Relaxed structures: Fm-3m NaF(100) on I41/amd ThSiO4(110)

6 cells of NaF(100) on 2 of ThSiO4(110), with [011] along [001]; the film is strained by +4.5% and −1.5% in the plane and −0.3% along its normal. The learned potential PET-MAD placed the film on the substrate, for up to three pairs of terminations. DFT then relaxed up to 6 Å on each side of the interface, with the rest of the substrate held and the rest of the film rigid, and the same atoms of each slab alone.

The interface (48 F, 48 Na, 64 O, 16 Si and 16 Th atoms), relaxed in r2SCAN+rVV10:
192
Lattice="3.3681 5.3604 0 -8.5313 5.3604 0 0 0 51.2" pbc="T T F"
O -1.371 1.268 6.846
O -1.205 4.093 6.837
O -3.953 6.628 6.846
O -3.787 9.453 6.837
Si -1.291 2.683 7.65
Si -3.873 8.043 7.65
Th -5.555 5.359 7.805
Th 0.395 5.359 7.805
O -2.657 2.389 8.589
O 0.073 2.984 8.593
O -5.239 7.75 8.589
O -2.508 8.345 8.593
O -3.92 4.983 9.379
O 2.029 4.983 9.379
O -7.196 5.743 9.372
O -1.247 5.743 9.372
Th -4.264 2.683 10.245
Th 1.686 2.683 10.245
Si 0 0.002 10.251
Si -2.581 5.363 10.251
O -0.189 1.354 11.14
O -2.39 4.014 11.144
O -2.77 6.714 11.14
O -4.971 9.374 11.144
O -5.366 4.004 11.867
O 0.583 4.004 11.867
O -5.748 6.719 11.87
O 0.201 6.719 11.87
Th -1.291 2.68 12.752
Si -5.556 5.36 12.752
Si 0.393 5.36 12.752
Th -3.872 8.041 12.752
O -6.867 4.95 13.643
O -0.917 4.95 13.643
O -4.246 5.77 13.643
O 1.703 5.77 13.643
O 0.374 2.27 14.379
O -2.955 3.09 14.379
O -2.208 7.631 14.379
O -5.537 8.45 14.379
Th 0 0 15.271
Si -4.266 2.68 15.271
Si 1.684 2.68 15.271
Th -2.582 5.36 15.271
O -4.465 4.038 16.162
O 1.485 4.039 16.162
O -6.648 6.682 16.162
O -0.698 6.682 16.162
O -1.092 1.322 16.898
O -1.49 4.038 16.898
O -3.673 6.682 16.898
O -4.072 9.399 16.898
Si -1.291 2.68 17.789
Th -5.556 5.36 17.789
Th 0.393 5.36 17.789
Si -3.872 8.041 17.789
O -2.601 2.27 18.681
O 0.019 3.09 18.681
O -5.183 7.631 18.681
O -2.562 8.45 18.681
O -3.892 4.95 19.417
O 2.058 4.951 19.417
O -7.221 5.77 19.417
O -1.271 5.77 19.417
Si 0 0 20.308
Th -4.266 2.68 20.308
Th 1.684 2.68 20.308
Si -2.582 5.36 20.308
O -0.195 1.356 21.194
O -2.386 4.005 21.206
O -2.779 6.722 21.191
O -4.97 9.366 21.192
O -5.357 4.018 21.926
O -5.76 6.726 21.939
O 0.599 3.994 21.967
O 0.184 6.702 21.965
Th -1.282 2.644 22.824
Si -5.554 5.369 22.823
Th -3.881 8.067 22.81
Si 0.414 5.35 22.864
O -6.856 4.974 23.723
O -4.216 5.758 23.691
O 1.733 5.766 23.737
O -0.918 4.945 23.753
O -2.255 7.668 24.43
O -5.484 8.447 24.442
O 0.332 2.327 24.474
O -2.91 3.022 24.511
Si 1.689 2.742 25.326
Th -2.599 5.327 25.274
Th -8.436 5.369 25.436
Si -0.939 8.053 25.358
O -4.376 4.089 26.178
O 1.605 4.117 26.176
O -6.701 6.78 26.237
O -0.947 6.695 26.251
F -4 9.61 27.254
F -0.78 0.805 27.609
F -2.048 4.82 27.726
Na 0.386 5.383 27.671
Na -5.682 8.574 28.12
Na -7.091 6.293 28.35
Na -2.283 7.052 28.312
Na -1.406 2.752 28.376
Na -4.184 4.431 28.359
F -4.56 6.632 28.508
F -3.555 2.291 28.699
F 0.735 3.149 28.673
F -7.071 6.159 30.642
F -5.355 8.932 30.647
F -4.246 4.451 30.699
Na -1.916 4.883 30.741
Na 2.517 5.786 30.686
Na -4.779 6.686 30.688
F -2.509 7.126 30.684
F -1.373 2.663 30.764
Na 0.875 3.14 30.779
F 0.3 5.346 30.815
Na -0.238 7.546 30.809
Na -3.13 9.326 30.791
Na -1.369 2.651 33.02
F 0.906 3.089 33.029
Na -4.216 4.448 33.004
F -1.962 4.891 33.015
Na 0.314 5.335 33.035
F 2.587 5.777 32.999
Na -7.062 6.225 32.988
F -4.8 6.683 32.984
Na -2.53 7.114 33.007
F -0.277 7.579 33.048
Na -5.38 8.913 32.995
F -3.114 9.35 33.016
F -1.371 2.655 35.29
Na 0.893 3.102 35.29
F -4.215 4.442 35.29
Na -1.951 4.888 35.29
F 0.313 5.335 35.29
Na 2.577 5.782 35.29
F -7.059 6.228 35.29
Na -4.795 6.675 35.29
F -2.531 7.122 35.29
Na -0.267 7.569 35.29
F -5.375 8.909 35.29
Na -3.111 9.355 35.29
Na -1.371 2.655 37.556
F 0.893 3.102 37.556
Na -4.215 4.442 37.556
F -1.951 4.888 37.556
Na 0.313 5.335 37.556
F 2.577 5.782 37.556
Na -7.059 6.228 37.556
F -4.795 6.675 37.556
Na -2.531 7.122 37.556
F -0.267 7.569 37.556
Na -5.375 8.909 37.556
F -3.111 9.355 37.556
F -1.371 2.655 39.821
Na 0.893 3.102 39.821
F -4.215 4.442 39.821
Na -1.951 4.888 39.821
F 0.313 5.335 39.821
Na 2.577 5.782 39.821
F -7.059 6.228 39.821
Na -4.795 6.675 39.821
F -2.531 7.122 39.821
Na -0.267 7.569 39.821
F -5.375 8.909 39.821
Na -3.111 9.355 39.821
Na -1.365 2.659 42.103
F 0.899 3.106 42.098
Na -4.209 4.446 42.103
F -1.945 4.893 42.098
Na 0.319 5.339 42.103
F 2.583 5.786 42.098
Na -7.053 6.233 42.103
F -4.789 6.679 42.098
Na -2.525 7.126 42.103
F -0.261 7.573 42.098
Na -5.369 8.913 42.103
F -3.105 9.36 42.098
F -1.37 2.654 44.399
Na 0.893 3.1 44.367
F -4.214 4.441 44.399
Na -1.951 4.887 44.367
F 0.314 5.334 44.399
Na 2.577 5.78 44.367
F -7.058 6.228 44.399
Na -4.795 6.674 44.367
F -2.53 7.121 44.399
Na -0.267 7.567 44.367
F -5.374 8.908 44.399
Na -3.111 9.354 44.367

The strained slab of Fm-3m NaF(100) alone (48 F and 48 Na atoms), relaxed in r2SCAN+rVV10:
96
Lattice="3.3681 5.3604 0 -8.5313 5.3604 0 0 0 30.24" pbc="T T F"
F 0.903 3.101 7.137
F -1.941 4.886 7.137
F 2.586 5.783 7.137
F -4.785 6.673 7.137
F -0.258 7.567 7.138
F -3.102 9.354 7.138
Na -1.365 2.652 7.165
Na -4.206 4.439 7.169
Na 0.32 5.332 7.168
Na -7.051 6.226 7.168
Na -2.522 7.119 7.171
Na -5.367 8.906 7.167
F -1.361 2.655 9.44
Na 0.902 3.1 9.435
F -4.206 4.441 9.439
Na -1.943 4.887 9.433
F 0.323 5.336 9.44
Na 2.587 5.781 9.434
F -7.048 6.23 9.442
Na -4.787 6.673 9.435
F -2.522 7.12 9.439
Na -0.259 7.566 9.435
F -5.364 8.91 9.439
Na -3.1 9.352 9.435
Na -1.362 2.658 11.717
F 0.902 3.105 11.719
Na -4.206 4.445 11.717
F -1.942 4.893 11.716
Na 0.32 5.339 11.718
F 2.586 5.785 11.719
Na -7.052 6.231 11.72
F -4.785 6.677 11.718
Na -2.523 7.125 11.718
F -0.259 7.574 11.716
Na -5.367 8.91 11.716
F -3.102 9.357 11.716
F -1.363 2.655 13.995
Na 0.901 3.101 13.995
F -4.206 4.441 13.995
Na -1.942 4.888 13.995
F 0.321 5.335 13.995
Na 2.585 5.781 13.995
F -7.05 6.228 13.995
Na -4.786 6.675 13.995
F -2.522 7.122 13.995
Na -0.258 7.568 13.995
F -5.366 8.908 13.995
Na -3.102 9.355 13.995
Na -1.363 2.655 16.26
F 0.901 3.101 16.26
Na -4.206 4.441 16.26
F -1.942 4.888 16.26
Na 0.321 5.335 16.26
F 2.585 5.781 16.26
Na -7.05 6.228 16.26
F -4.786 6.675 16.26
Na -2.522 7.122 16.26
F -0.258 7.568 16.26
Na -5.366 8.908 16.26
F -3.102 9.355 16.26
F -1.363 2.655 18.526
Na 0.901 3.101 18.526
F -4.206 4.441 18.526
Na -1.942 4.888 18.526
F 0.321 5.335 18.526
Na 2.585 5.781 18.526
F -7.05 6.228 18.526
Na -4.786 6.675 18.526
F -2.522 7.122 18.526
Na -0.258 7.568 18.526
F -5.366 8.908 18.526
Na -3.102 9.355 18.526
Na -1.357 2.659 20.808
F 0.907 3.106 20.803
Na -4.2 4.446 20.808
F -1.936 4.892 20.803
Na 0.327 5.339 20.808
F 2.592 5.786 20.803
Na -7.044 6.232 20.808
F -4.78 6.679 20.803
Na -2.516 7.126 20.808
F -0.252 7.573 20.803
Na -5.36 8.912 20.808
F -3.096 9.359 20.803
F -1.362 2.654 23.103
Na 0.901 3.1 23.072
F -4.206 4.441 23.103
Na -1.943 4.886 23.072
F 0.322 5.334 23.103
Na 2.585 5.78 23.072
F -7.049 6.227 23.103
Na -4.786 6.673 23.072
F -2.522 7.121 23.103
Na -0.259 7.567 23.072
F -5.365 8.908 23.103
Na -3.102 9.354 23.072
